Relaxed structures from a DFT study of Nb on Ir's site in Ir (Fm-3m)

They can include metastable forms and reference structures, such as a clean host or a free molecule. Learned potentials proposed many of the starting structures, and made any amorphous part.

A periodic cell (Ir215Nb), relaxed in r2SCAN:
216
Lattice="0 11.5368 11.5368 11.5368 0 11.5368 11.5368 11.5368 0" pbc="T T T"
Nb 0 0 0
Ir 1.923 1.923 0
Ir 3.869 3.869 0
Ir 5.768 5.768 0
Ir 7.668 7.668 0
Ir 9.614 9.614 0
Ir 1.923 0 1.923
Ir 0 1.923 1.923
Ir 3.844 1.923 1.923
Ir 1.923 3.844 1.923
Ir 5.77 3.845 1.925
Ir 3.845 5.77 1.925
Ir 7.692 5.767 1.925
Ir 5.767 7.692 1.925
Ir 9.613 7.693 1.923
Ir 7.693 9.613 1.923
Ir 11.537 9.614 1.923
Ir 9.614 11.537 1.923
Ir 1.923 1.923 3.844
Ir 5.77 1.925 3.845
Ir 3.843 3.843 3.843
Ir 7.691 3.846 3.846
Ir 1.925 5.77 3.845
Ir 5.768 5.768 3.847
Ir 9.612 5.767 3.845
Ir 3.846 7.691 3.846
Ir 7.693 7.693 3.843
Ir 5.767 9.612 3.845
Ir 9.613 9.613 3.844
Ir 11.537 11.537 3.843
Ir 3.869 0 3.869
Ir 0 3.869 3.869
Ir 11.537 7.668 3.869
Ir 7.668 11.537 3.869
Ir 5.768 0 5.768
Ir 3.845 1.925 5.77
Ir 7.692 1.925 5.767
Ir 1.925 3.845 5.77
Ir 5.768 3.847 5.768
Ir 9.612 3.845 5.767
Ir 0 5.768 5.768
Ir 3.847 5.768 5.768
Ir 7.69 5.768 5.768
Ir 11.537 5.768 5.768
Ir 1.925 7.692 5.767
Ir 5.768 7.69 5.768
Ir 9.612 7.692 5.77
Ir 13.462 7.692 5.77
Ir 3.845 9.612 5.767
Ir 7.692 9.612 5.77
Ir 11.537 9.615 5.766
Ir 15.382 9.612 5.77
Ir 5.768 11.537 5.768
Ir 9.615 11.537 5.766
Ir 13.459 11.537 5.766
Ir 7.692 13.462 5.77
Ir 11.537 13.459 5.766
Ir 9.612 15.382 5.77
Ir 7.668 0 7.668
Ir 5.767 1.925 7.692
Ir 9.613 1.923 7.693
Ir 3.846 3.846 7.691
Ir 7.693 3.843 7.693
Ir 11.537 3.869 7.668
Ir 1.925 5.767 7.692
Ir 5.768 5.768 7.69
Ir 9.612 5.77 7.692
Ir 13.462 5.77 7.692
Ir 0 7.668 7.668
Ir 3.843 7.693 7.693
Ir 7.691 7.691 7.691
Ir 11.537 7.692 7.692
Ir 15.383 7.691 7.691
Ir 1.923 9.613 7.693
Ir 5.77 9.612 7.692
Ir 9.614 9.614 7.692
Ir 13.46 9.614 7.692
Ir 17.304 9.612 7.692
Ir 3.869 11.537 7.668
Ir 7.692 11.537 7.692
Ir 11.537 11.537 7.692
Ir 15.382 11.537 7.692
Ir 5.77 13.462 7.692
Ir 9.614 13.46 7.692
Ir 13.46 13.46 7.692
Ir 7.691 15.383 7.691
Ir 11.537 15.382 7.692
Ir 9.612 17.304 7.692
Ir 9.614 0 9.614
Ir 7.693 1.923 9.613
Ir 11.537 1.923 9.614
Ir 5.767 3.845 9.612
Ir 9.613 3.844 9.613
Ir 3.845 5.767 9.612
Ir 7.692 5.77 9.612
Ir 11.537 5.766 9.615
Ir 15.382 5.77 9.612
Ir 1.923 7.693 9.613
Ir 5.77 7.692 9.612
Ir 9.614 7.692 9.614
Ir 13.46 7.692 9.614
Ir 17.304 7.692 9.612
Ir 0 9.614 9.614
Ir 3.844 9.613 9.613
Ir 7.692 9.614 9.614
Ir 11.537 9.614 9.614
Ir 15.382 9.614 9.614
Ir 1.923 11.537 9.614
Ir 5.766 11.537 9.615
Ir 9.614 11.537 9.614
Ir 13.46 11.537 9.614
Ir 17.308 11.537 9.615
Ir 7.692 13.46 9.614
Ir 11.537 13.46 9.614
Ir 15.382 13.46 9.614
Ir 5.77 15.382 9.612
Ir 9.614 15.382 9.614
Ir 13.46 15.382 9.614
Ir 7.692 17.304 9.612
Ir 11.537 17.308 9.615
Ir 9.614 1.923 11.537
Ir 11.537 3.843 11.537
Ir 7.668 3.869 11.537
Ir 5.768 5.768 11.537
Ir 9.615 5.766 11.537
Ir 13.459 5.766 11.537
Ir 3.869 7.668 11.537
Ir 7.692 7.692 11.537
Ir 11.537 7.692 11.537
Ir 15.382 7.692 11.537
Ir 1.923 9.614 11.537
Ir 5.766 9.615 11.537
Ir 9.614 9.614 11.537
Ir 13.46 9.614 11.537
Ir 17.308 9.615 11.537
Ir 3.843 11.537 11.537
Ir 7.692 11.537 11.537
Ir 11.537 11.537 11.537
Ir 15.382 11.537 11.537
Ir 19.231 11.537 11.537
Ir 5.766 13.459 11.537
Ir 9.614 13.46 11.537
Ir 13.46 13.46 11.537
Ir 17.308 13.459 11.537
Ir 7.692 15.382 11.537
Ir 11.537 15.382 11.537
Ir 15.382 15.382 11.537
Ir 9.615 17.308 11.537
Ir 13.459 17.308 11.537
Ir 11.537 19.231 11.537
Ir 7.692 5.77 13.462
Ir 11.537 5.766 13.459
Ir 5.77 7.692 13.462
Ir 9.614 7.692 13.46
Ir 13.46 7.692 13.46
Ir 7.692 9.614 13.46
Ir 11.537 9.614 13.46
Ir 15.382 9.614 13.46
Ir 5.766 11.537 13.459
Ir 9.614 11.537 13.46
Ir 13.46 11.537 13.46
Ir 17.308 11.537 13.459
Ir 7.692 13.46 13.46
Ir 11.537 13.46 13.46
Ir 15.382 13.46 13.46
Ir 19.23 13.46 13.46
Ir 9.614 15.382 13.46
Ir 13.46 15.382 13.46
Ir 17.304 15.382 13.462
Ir 21.15 15.381 13.46
Ir 11.537 17.308 13.459
Ir 15.382 17.304 13.462
Ir 13.46 19.23 13.46
Ir 15.381 21.15 13.46
Ir 9.612 5.77 15.382
Ir 7.691 7.691 15.383
Ir 11.537 7.692 15.382
Ir 5.77 9.612 15.382
Ir 9.614 9.614 15.382
Ir 13.46 9.614 15.382
Ir 7.692 11.537 15.382
Ir 11.537 11.537 15.382
Ir 15.382 11.537 15.382
Ir 9.614 13.46 15.382
Ir 13.46 13.46 15.382
Ir 17.304 13.462 15.382
Ir 21.15 13.46 15.381
Ir 11.537 15.382 15.382
Ir 15.383 15.383 15.383
Ir 19.23 15.38 15.38
Ir 13.462 17.304 15.382
Ir 17.305 17.305 15.384
Ir 15.38 19.23 15.38
Ir 13.46 21.15 15.381
Ir 9.612 7.692 17.304
Ir 7.692 9.612 17.304
Ir 11.537 9.615 17.308
Ir 9.615 11.537 17.308
Ir 13.459 11.537 17.308
Ir 11.537 13.459 17.308
Ir 15.382 13.462 17.304
Ir 13.462 15.382 17.304
Ir 17.305 15.384 17.305
Ir 15.384 17.305 17.305
Ir 19.227 17.305 17.305
Ir 17.305 19.227 17.305
Ir 11.537 11.537 19.231
Ir 13.46 13.46 19.23
Ir 15.38 15.38 19.23
Ir 17.305 17.305 19.227
Ir 19.23 19.23 19.23
Ir 21.15 21.15 19.23
Ir 15.381 13.46 21.15
Ir 13.46 15.381 21.15
Ir 21.15 19.23 21.15
Ir 19.23 21.15 21.15
